Relaxed structures from a DFT study of these cases:
- a 2-atom Ti cluster on bare GaAs(110)
- a single Ti adatom on bare GaAs(110)
- a 3-atom Ti cluster on bare GaAs(110)

They can include metastable forms and reference structures, such as a clean host or a free molecule. Learned potentials proposed many of the starting structures, and made any amorphous part.

A slab (As30Ga30Ti, net moment 2 μB), relaxed in r2SCAN+rVV10 with the first 24 atoms held:
61
Lattice="11.9803 0 0 0 11.2952 0 0 0 27" pbc="T T F"
As 1.997 1.584 2
As 5.99 1.584 2
As 9.984 1.584 2
As 1.997 7.231 2
As 5.99 7.231 2
As 9.984 7.231 2
Ga 0 0.396 2.671
Ga 3.993 0.396 2.671
Ga 7.987 0.396 2.671
Ga 0 6.044 2.671
Ga 3.993 6.044 2.671
Ga 7.987 6.044 2.671
Ga 1.997 2.787 4.159
Ga 5.99 2.787 4.159
Ga 9.984 2.787 4.159
As 0 4.21 4.238
As 3.993 4.21 4.238
As 7.987 4.21 4.238
Ga 1.997 8.434 4.159
Ga 5.99 8.434 4.159
Ga 9.984 8.434 4.159
As 0 9.858 4.238
As 3.993 9.858 4.238
As 7.987 9.858 4.238
As 1.992 6.979 6.138
Ga 0.01 0.003 6.234
Ga 3.981 0.023 6.222
Ga 7.989 0.004 6.244
As 1.991 1.444 6.231
As 5.988 1.443 6.246
As 9.99 1.436 6.244
Ga 4.031 5.61 6.246
Ga 7.986 5.648 6.239
As 5.99 7.092 6.242
As 9.98 7.087 6.242
Ga 11.936 5.596 6.256
Ga 1.941 8.363 8.083
As 8.011 4.212 8.232
As 0.014 9.949 8.246
As 3.957 9.875 8.207
Ga 5.993 2.811 8.322
As 0.023 4.183 8.277
As 3.967 4.204 8.259
Ga 5.984 8.461 8.312
Ga 10.036 8.468 8.303
As 7.996 9.879 8.251
Ga 2.002 2.694 8.363
Ga 10.003 2.741 8.356
Ga 7.957 0.417 9.841
Ga 4.048 6.088 9.76
Ga 7.996 6.056 9.785
Ga 11.924 6.069 9.783
Ga 4.039 0.371 9.937
Ti 1.862 10.055 10.2
As 1.992 7.257 10.36
As 1.909 1.448 10.459
As 5.982 1.625 10.49
As 9.877 1.657 10.549
As 6.01 7.268 10.48
As 9.972 7.278 10.479
Ga 11.629 11.255 10.631

A slab (As30Ga30Ti, net moment 2 μB), relaxed in r2SCAN+rVV10 with the first 24 atoms held:
61
Lattice="11.9803 0 0 0 11.2952 0 0 0 27" pbc="T T F"
As 1.997 1.584 2
As 5.99 1.584 2
As 9.984 1.584 2
As 1.997 7.231 2
As 5.99 7.231 2
As 9.984 7.231 2
Ga 0 0.396 2.671
Ga 3.993 0.396 2.671
Ga 7.987 0.396 2.671
Ga 0 6.044 2.671
Ga 3.993 6.044 2.671
Ga 7.987 6.044 2.671
Ga 1.997 2.787 4.159
Ga 5.99 2.787 4.159
Ga 9.984 2.787 4.159
As 0 4.21 4.238
As 3.993 4.21 4.238
As 7.987 4.21 4.238
Ga 1.997 8.434 4.159
Ga 5.99 8.434 4.159
Ga 9.984 8.434 4.159
As 0 9.858 4.238
As 3.993 9.858 4.238
As 7.987 9.858 4.238
As 5.992 1.334 6.14
Ga 11.979 0 6.24
As 1.994 1.444 6.243
As 9.984 1.437 6.242
Ga 4.005 5.671 6.221
Ga 7.977 5.651 6.233
Ga 11.977 5.652 6.243
As 1.997 7.09 6.246
As 5.995 7.091 6.231
As 9.976 7.083 6.244
Ga 3.954 11.258 6.247
Ga 8.026 11.244 6.256
Ga 6.058 2.716 8.086
As 4.032 4.226 8.207
As 11.97 4.229 8.249
As 7.977 4.302 8.246
As 11.954 9.859 8.232
Ga 2.004 2.812 8.312
Ga 9.934 2.816 8.303
Ga 1.992 8.46 8.32
As 7.963 9.83 8.277
As 4.021 9.851 8.259
Ga 5.986 8.338 8.365
Ga 9.963 8.388 8.357
Ga 3.941 0.437 9.762
Ga 8.047 0.421 9.782
Ga 11.973 0.407 9.785
Ga 0.019 6.061 9.839
Ga 3.934 6.024 9.932
Ti 6.104 4.401 10.208
As 5.997 1.605 10.361
As 1.98 1.619 10.481
As 9.999 1.63 10.48
As 6.062 7.094 10.463
As 1.991 7.274 10.489
As 10.076 7.296 10.547
Ga 8.318 5.607 10.608

A slab (As30Ga30Ti, net moment 2 μB), relaxed in PBEsol with the first 24 atoms held:
61
Lattice="11.9803 0 0 0 11.2952 0 0 0 27" pbc="T T F"
As 1.997 1.584 2
As 5.99 1.584 2
As 9.984 1.584 2
As 1.997 7.231 2
As 5.99 7.231 2
As 9.984 7.231 2
Ga 0 0.396 2.671
Ga 3.993 0.396 2.671
Ga 7.987 0.396 2.671
Ga 0 6.044 2.671
Ga 3.993 6.044 2.671
Ga 7.987 6.044 2.671
Ga 1.997 2.787 4.159
Ga 5.99 2.787 4.159
Ga 9.984 2.787 4.159
As 0 4.21 4.238
As 3.993 4.21 4.238
As 7.987 4.21 4.238
Ga 1.997 8.434 4.159
Ga 5.99 8.434 4.159
Ga 9.984 8.434 4.159
As 0 9.858 4.238
As 3.993 9.858 4.238
As 7.987 9.858 4.238
As 5.999 1.313 6.129
As 1.995 1.443 6.248
As 9.987 1.444 6.249
Ga 4.001 5.682 6.218
Ga 7.975 5.671 6.216
Ga 11.979 5.658 6.245
As 5.99 7.105 6.241
Ga -0.001 11.291 6.25
As 1.996 7.104 6.255
As 9.978 7.096 6.253
Ga 3.949 11.249 6.258
Ga 8.042 11.232 6.271
Ga 6.045 2.692 8.071
As 4.035 4.22 8.195
As 11.975 4.229 8.248
As 7.967 4.323 8.236
Ga 2.006 2.801 8.322
Ga 9.929 2.823 8.312
Ga 1.994 8.457 8.344
As 7.962 9.832 8.308
As 4.02 9.858 8.286
As 11.948 9.853 8.25
Ga 5.977 8.336 8.391
Ga 9.96 8.372 8.39
Ga 3.942 0.502 9.731
Ga 11.969 0.429 9.781
Ga 8.049 0.461 9.782
Ga 0.051 6.062 9.839
Ga 3.96 5.982 9.928
Ti 6.135 4.398 10.099
As 6.003 1.665 10.384
As 1.969 1.641 10.507
As 10.002 1.666 10.502
As 6.138 7.013 10.451
As 2.031 7.267 10.511
Ga 8.374 5.51 10.633
As 10.091 7.269 10.58

A slab (As30Ga30Ti, net moment 2 μB), relaxed in rev-vdW-DF2 with the first 24 atoms held:
61
Lattice="11.9803 0 0 0 11.2952 0 0 0 27" pbc="T T F"
As 1.997 1.584 2
As 5.99 1.584 2
As 9.984 1.584 2
As 1.997 7.231 2
As 5.99 7.231 2
As 9.984 7.231 2
Ga 0 0.396 2.671
Ga 3.993 0.396 2.671
Ga 7.987 0.396 2.671
Ga 0 6.044 2.671
Ga 3.993 6.044 2.671
Ga 7.987 6.044 2.671
Ga 1.997 2.787 4.159
Ga 5.99 2.787 4.159
Ga 9.984 2.787 4.159
As 0 4.21 4.238
As 3.993 4.21 4.238
As 7.987 4.21 4.238
Ga 1.997 8.434 4.159
Ga 5.99 8.434 4.159
Ga 9.984 8.434 4.159
As 0 9.858 4.238
As 3.993 9.858 4.238
As 7.987 9.858 4.238
As 5.998 1.33 6.176
As 1.994 1.454 6.29
As 9.986 1.454 6.29
Ga 7.974 5.649 6.264
Ga 11.978 5.643 6.287
Ga 4.005 5.665 6.26
As 1.997 7.103 6.292
As 5.993 7.11 6.278
As 9.976 7.096 6.292
Ga 3.948 11.242 6.294
Ga 8.039 11.227 6.305
Ga -0.001 11.284 6.286
Ga 6.036 2.679 8.17
As 4.034 4.24 8.283
As 11.972 4.243 8.335
As 7.966 4.337 8.336
As 4.023 9.857 8.346
As 11.948 9.857 8.314
Ga 2.01 2.794 8.409
Ga 9.926 2.808 8.401
Ga 1.995 8.441 8.418
As 7.962 9.837 8.37
Ga 5.983 8.317 8.472
Ga 9.957 8.358 8.467
Ga 8.051 0.43 9.925
Ga 11.975 0.4 9.921
Ga 3.941 0.463 9.876
Ga 0.043 6.063 9.991
Ga 3.932 5.949 10.141
Ti 6.137 4.428 10.221
As 5.998 1.658 10.518
As 1.975 1.653 10.641
As 10.006 1.668 10.64
As 6.133 7.053 10.591
As 2.022 7.311 10.652
As 10.088 7.323 10.719
Ga 8.399 5.508 10.836

A slab (As30Ga30Ti2, net moment 2 μB), relaxed in r2SCAN+rVV10 with the first 24 atoms held:
62
Lattice="11.9803 0 0 0 11.2952 0 0 0 27" pbc="T T F"
As 1.997 1.584 2
As 5.99 1.584 2
As 9.984 1.584 2
As 1.997 7.231 2
As 5.99 7.231 2
As 9.984 7.231 2
Ga 0 0.396 2.671
Ga 3.993 0.396 2.671
Ga 7.987 0.396 2.671
Ga 0 6.044 2.671
Ga 3.993 6.044 2.671
Ga 7.987 6.044 2.671
Ga 1.997 2.787 4.159
Ga 5.99 2.787 4.159
Ga 9.984 2.787 4.159
As 0 4.21 4.238
As 3.993 4.21 4.238
As 7.987 4.21 4.238
Ga 1.997 8.434 4.159
Ga 5.99 8.434 4.159
Ga 9.984 8.434 4.159
As 0 9.858 4.238
As 3.993 9.858 4.238
As 7.987 9.858 4.238
As 10.005 1.338 6.141
As 5.97 1.392 6.177
Ga 3.997 5.656 6.238
Ga 7.997 5.687 6.22
As 5.989 7.098 6.219
Ga 7.97 11.29 6.209
As 1.983 1.425 6.259
Ga 11.977 5.649 6.263
As 2.001 7.082 6.252
As 9.986 7.108 6.253
Ga 0.032 11.19 6.301
Ga 3.948 11.255 6.265
Ga 10.096 2.727 8.072
Ga 5.981 2.834 8.125
As 7.936 9.955 8.232
Ga 2.066 2.854 8.296
As 0.033 4.26 8.277
As 4.057 4.344 8.27
As 8.061 4.306 8.253
Ga 5.967 8.464 8.271
As 11.947 9.707 8.33
As 3.951 9.857 8.302
Ga 2.008 8.265 8.441
Ga 9.825 8.371 8.407
Ga 0.122 0.365 9.723
Ga 7.954 0.543 9.736
Ga 3.996 0.484 9.792
Ga 8.777 6.655 10.007
As 10.072 1.541 10.347
Ti 9.85 4.193 10.32
Ti 6.558 4.799 10.343
As 6.369 7.306 10.345
As 5.994 1.787 10.395
As 2.008 1.653 10.474
Ga 11.973 5.734 10.463
Ga 4.021 5.604 10.568
As 2.025 7.129 10.605
As 8.314 4.883 12.053

A slab (As30Ga30Ti2, net moment 2 μB), relaxed in PBEsol with the first 24 atoms held:
62
Lattice="11.9803 0 0 0 11.2952 0 0 0 27" pbc="T T F"
As 1.997 1.584 2
As 5.99 1.584 2
As 9.984 1.584 2
As 1.997 7.231 2
As 5.99 7.231 2
As 9.984 7.231 2
Ga 0 0.396 2.671
Ga 3.993 0.396 2.671
Ga 7.987 0.396 2.671
Ga 0 6.044 2.671
Ga 3.993 6.044 2.671
Ga 7.987 6.044 2.671
Ga 1.997 2.787 4.159
Ga 5.99 2.787 4.159
Ga 9.984 2.787 4.159
As 0 4.21 4.238
As 3.993 4.21 4.238
As 7.987 4.21 4.238
Ga 1.997 8.434 4.159
Ga 5.99 8.434 4.159
Ga 9.984 8.434 4.159
As 0 9.858 4.238
As 3.993 9.858 4.238
As 7.987 9.858 4.238
As 10.008 1.312 6.125
As 5.97 1.386 6.177
Ga 4.006 5.666 6.235
Ga 7.998 5.702 6.203
As 5.992 7.115 6.232
Ga 7.964 11.274 6.227
As 1.985 1.439 6.273
Ga 11.978 5.649 6.268
As 2.002 7.089 6.263
As 9.991 7.117 6.252
Ga 0.047 11.183 6.312
Ga 3.942 11.251 6.277
Ga 10.11 2.692 8.055
Ga 5.981 2.826 8.122
As 8.089 4.33 8.239
Ga 2.073 2.861 8.322
As 0.018 4.266 8.296
As 4.074 4.365 8.282
Ga 5.953 8.457 8.312
As 11.943 9.703 8.344
As 3.939 9.859 8.324
As 7.915 9.968 8.277
Ga 9.81 8.383 8.401
Ga 1.999 8.254 8.468
Ga 0.115 0.4 9.7
Ga 7.942 0.605 9.738
Ga 3.985 0.519 9.786
Ga 8.767 6.577 9.922
Ti 9.867 4.184 10.231
Ti 6.502 4.734 10.241
As 10.074 1.583 10.373
As 5.973 1.839 10.424
As 6.368 7.236 10.362
As 1.996 1.679 10.502
Ga 11.93 5.746 10.48
Ga 4.012 5.602 10.583
As 2.004 7.125 10.639
As 8.256 4.662 11.932

A slab (As30Ga30Ti2, net moment 2 μB), relaxed in rev-vdW-DF2 with the first 24 atoms held:
62
Lattice="11.9803 0 0 0 11.2952 0 0 0 27" pbc="T T F"
As 1.997 1.584 2
As 5.99 1.584 2
As 9.984 1.584 2
As 1.997 7.231 2
As 5.99 7.231 2
As 9.984 7.231 2
Ga 0 0.396 2.671
Ga 3.993 0.396 2.671
Ga 7.987 0.396 2.671
Ga 0 6.044 2.671
Ga 3.993 6.044 2.671
Ga 7.987 6.044 2.671
Ga 1.997 2.787 4.159
Ga 5.99 2.787 4.159
Ga 9.984 2.787 4.159
As 0 4.21 4.238
As 3.993 4.21 4.238
As 7.987 4.21 4.238
Ga 1.997 8.434 4.159
Ga 5.99 8.434 4.159
Ga 9.984 8.434 4.159
As 0 9.858 4.238
As 3.993 9.858 4.238
As 7.987 9.858 4.238
As 10.01 1.335 6.175
As 5.965 1.393 6.213
As 1.99 1.464 6.32
Ga 4.009 5.639 6.286
Ga 11.972 5.632 6.311
Ga 8 5.684 6.251
As 2.003 7.082 6.3
As 5.991 7.113 6.268
As 9.991 7.125 6.29
Ga 0.054 11.191 6.339
Ga 3.938 11.24 6.316
Ga 7.968 11.272 6.257
Ga 10.108 2.691 8.155
Ga 5.966 2.799 8.212
As 8.065 4.313 8.322
As 7.917 9.961 8.318
Ga 2.07 2.875 8.422
As 0.006 4.301 8.4
As 4.084 4.391 8.393
Ga 5.959 8.425 8.396
As 11.965 9.718 8.391
As 3.938 9.844 8.385
Ga 2 8.225 8.544
Ga 9.837 8.393 8.471
Ga 0.134 0.364 9.848
Ga 3.983 0.475 9.922
Ga 7.94 0.548 9.869
Ga 8.822 6.614 10.077
Ti 9.813 4.162 10.389
Ti 6.502 4.769 10.351
As 10.074 1.552 10.508
As 5.975 1.817 10.547
As 6.403 7.291 10.515
As 2.004 1.688 10.642
Ga 11.916 5.714 10.691
Ga 3.98 5.599 10.813
As 1.968 7.178 10.781
As 8.184 4.573 12.109

A slab (As30Ga30Ti3, net moment 2 μB), relaxed in r2SCAN+rVV10 with the first 24 atoms held:
63
Lattice="11.9803 0 0 0 11.2952 0 0 0 27" pbc="T T F"
As 1.997 1.584 2
As 5.99 1.584 2
As 9.984 1.584 2
As 1.997 7.231 2
As 5.99 7.231 2
As 9.984 7.231 2
Ga 0 0.396 2.671
Ga 3.993 0.396 2.671
Ga 7.987 0.396 2.671
Ga 0 6.044 2.671
Ga 3.993 6.044 2.671
Ga 7.987 6.044 2.671
Ga 1.997 2.787 4.159
Ga 5.99 2.787 4.159
Ga 9.984 2.787 4.159
As 0 4.21 4.238
As 3.993 4.21 4.238
As 7.987 4.21 4.238
Ga 1.997 8.434 4.159
Ga 5.99 8.434 4.159
Ga 9.984 8.434 4.159
As 0 9.858 4.238
As 3.993 9.858 4.238
As 7.987 9.858 4.238
As 5.998 1.319 6.127
Ga 11.974 0.002 6.233
As 2.006 1.413 6.225
As 9.963 1.407 6.227
Ga 0.004 5.671 6.235
Ga 3.994 5.729 6.159
Ga 8.005 5.721 6.166
As 6 7.105 6.244
As 1.987 7.12 6.268
As 9.997 7.132 6.286
Ga 3.985 11.224 6.267
Ga 7.995 11.183 6.318
As 7.878 4.143 8.051
As 4.117 4.189 8.074
Ga 2.001 2.831 8.234
Ga 10.021 2.808 8.241
As 11.957 9.857 8.225
Ga 5.991 2.297 8.328
As 0.013 4.293 8.258
Ga 6.037 8.417 8.343
As 4.019 9.857 8.289
Ga 2.031 8.461 8.375
Ga 9.859 8.499 8.396
As 7.92 9.982 8.437
Ga 0.008 0.446 9.708
Ti 6.025 4.694 9.838
Ga 4.471 0.408 9.853
Ga 0.001 6.126 9.9
Ga 6.976 0.587 10.083
As 2.075 1.517 10.409
Ti 8.063 3.038 10.362
Ti 3.992 3.098 10.386
As 10.087 1.681 10.472
Ga 3.751 5.806 10.514
Ga 8.276 5.787 10.515
As 6.001 7.182 10.467
As 1.937 7.384 10.575
As 10.055 7.387 10.579
As 6.021 2.964 11.774

A slab (As30Ga30Ti3, net moment 2 μB), relaxed in r2SCAN+rVV10 with the first 24 atoms held:
63
Lattice="11.9803 0 0 0 11.2952 0 0 0 27" pbc="T T F"
As 1.997 1.584 2
As 5.99 1.584 2
As 9.984 1.584 2
As 1.997 7.231 2
As 5.99 7.231 2
As 9.984 7.231 2
Ga 0 0.396 2.671
Ga 3.993 0.396 2.671
Ga 7.987 0.396 2.671
Ga 0 6.044 2.671
Ga 3.993 6.044 2.671
Ga 7.987 6.044 2.671
Ga 1.997 2.787 4.159
Ga 5.99 2.787 4.159
Ga 9.984 2.787 4.159
As 0 4.21 4.238
As 3.993 4.21 4.238
As 7.987 4.21 4.238
Ga 1.997 8.434 4.159
Ga 5.99 8.434 4.159
Ga 9.984 8.434 4.159
As 0 9.858 4.238
As 3.993 9.858 4.238
As 7.987 9.858 4.238
As 5.992 1.337 6.143
Ga 11.978 0.001 6.233
As 2.011 1.409 6.224
As 9.967 1.41 6.226
Ga 0.002 5.665 6.239
Ga 3.988 5.724 6.161
Ga 7.998 5.722 6.164
As 5.992 7.103 6.242
As 1.985 7.12 6.272
As 9.997 7.123 6.277
Ga 3.992 11.216 6.281
Ga 7.989 11.209 6.292
As 4.109 4.178 8.067
As 7.885 4.176 8.069
Ga 1.991 2.819 8.235
Ga 10.007 2.818 8.238
As 11.974 9.848 8.223
As 0.008 4.287 8.265
Ga 5.996 8.406 8.344
As 4.027 9.894 8.335
Ga 5.986 2.253 8.384
Ga 2.058 8.464 8.383
Ga 9.901 8.47 8.391
As 7.937 9.918 8.365
Ga 0.006 0.434 9.707
Ti 6 4.673 9.836
Ga 4.637 0.458 9.903
Ga 0.003 6.121 9.904
Ga 7.21 0.478 9.952
As 2.033 1.542 10.42
As 10.005 1.591 10.436
Ti 8.037 3.041 10.355
Ti 3.96 3.072 10.365
Ga 3.743 5.797 10.512
Ga 8.254 5.777 10.512
As 5.992 7.174 10.465
As 1.936 7.38 10.579
As 10.047 7.373 10.579
As 5.995 2.917 11.75

A slab (As30Ga30Ti3), relaxed in PBEsol with the first 24 atoms held:
63
Lattice="11.9803 0 0 0 11.2952 0 0 0 27" pbc="T T F"
As 1.997 1.584 2
As 5.99 1.584 2
As 9.984 1.584 2
As 1.997 7.231 2
As 5.99 7.231 2
As 9.984 7.231 2
Ga 0 0.396 2.671
Ga 3.993 0.396 2.671
Ga 7.987 0.396 2.671
Ga 0 6.044 2.671
Ga 3.993 6.044 2.671
Ga 7.987 6.044 2.671
Ga 1.997 2.787 4.159
Ga 5.99 2.787 4.159
Ga 9.984 2.787 4.159
As 0 4.21 4.238
As 3.993 4.21 4.238
As 7.987 4.21 4.238
Ga 1.997 8.434 4.159
Ga 5.99 8.434 4.159
Ga 9.984 8.434 4.159
As 0 9.858 4.238
As 3.993 9.858 4.238
As 7.987 9.858 4.238
As 5.99 1.343 6.145
Ga 3.977 5.75 6.13
Ga 8.003 5.749 6.131
As 5.99 7.114 6.234
As 2.013 1.429 6.253
As 9.967 1.429 6.253
Ga 0 5.64 6.262
As 1.968 7.126 6.283
As 10.011 7.126 6.284
Ga 3.985 11.226 6.286
Ga 7.995 11.223 6.289
Ga -0.001 11.289 6.253
As 4.189 4.237 8.048
As 7.798 4.236 8.05
Ga 2.016 2.805 8.315
Ga 9.972 2.805 8.314
As 0.003 4.263 8.311
Ga 5.993 8.388 8.347
As 4.031 9.883 8.342
As 11.978 9.876 8.257
Ga 5.99 2.258 8.395
Ga 2.034 8.469 8.398
Ga 9.939 8.47 8.401
As 7.945 9.891 8.353
Ga 0.002 0.679 9.508
Ti 5.989 4.817 9.75
Ga 4.658 0.444 9.891
Ga 7.288 0.452 9.905
Ga 0 6.143 9.893
Ti 3.999 3.018 10.287
Ti 7.988 3.013 10.283
As 2.115 1.506 10.509
As 9.876 1.515 10.508
Ga 3.653 5.718 10.469
Ga 8.326 5.717 10.469
As 5.989 7.173 10.494
As 1.934 7.391 10.608
As 10.046 7.389 10.608
As 5.994 2.992 11.679

A slab (As30Ga30Ti3), relaxed in rev-vdW-DF2 with the first 24 atoms held:
63
Lattice="11.9803 0 0 0 11.2952 0 0 0 27" pbc="T T F"
As 1.997 1.584 2
As 5.99 1.584 2
As 9.984 1.584 2
As 1.997 7.231 2
As 5.99 7.231 2
As 9.984 7.231 2
Ga 0 0.396 2.671
Ga 3.993 0.396 2.671
Ga 7.987 0.396 2.671
Ga 0 6.044 2.671
Ga 3.993 6.044 2.671
Ga 7.987 6.044 2.671
Ga 1.997 2.787 4.159
Ga 5.99 2.787 4.159
Ga 9.984 2.787 4.159
As 0 4.21 4.238
As 3.993 4.21 4.238
As 7.987 4.21 4.238
Ga 1.997 8.434 4.159
Ga 5.99 8.434 4.159
Ga 9.984 8.434 4.159
As 0 9.858 4.238
As 3.993 9.858 4.238
As 7.987 9.858 4.238
As 5.991 1.356 6.192
Ga 3.979 5.726 6.173
Ga 8.001 5.726 6.174
As 2.015 1.446 6.302
As 9.965 1.445 6.301
Ga 0 5.626 6.303
As 1.97 7.125 6.322
As 5.99 7.118 6.272
As 10.009 7.125 6.324
Ga 3.984 11.217 6.323
Ga 7.995 11.213 6.328
Ga -0.001 11.29 6.287
As 4.208 4.245 8.144
As 7.78 4.244 8.145
As 11.977 9.869 8.31
Ga 2.032 2.816 8.407
Ga 9.957 2.816 8.405
As 0.003 4.285 8.396
Ga 5.994 8.363 8.431
As 4.031 9.883 8.403
As 7.944 9.895 8.418
Ga 5.991 2.232 8.485
Ga 2.043 8.448 8.48
Ga 9.928 8.451 8.482
Ga 0.002 0.622 9.67
Ti 5.991 4.846 9.877
Ga 4.647 0.397 10.056
Ga 7.287 0.408 10.078
Ga 0 6.153 10.051
Ti 4.019 3.022 10.416
Ti 7.969 3.018 10.412
As 5.989 7.208 10.639
As 2.087 1.548 10.674
As 9.907 1.562 10.674
Ga 3.633 5.716 10.652
Ga 8.347 5.717 10.652
As 1.937 7.444 10.752
As 10.043 7.443 10.753
As 5.995 3.04 11.864
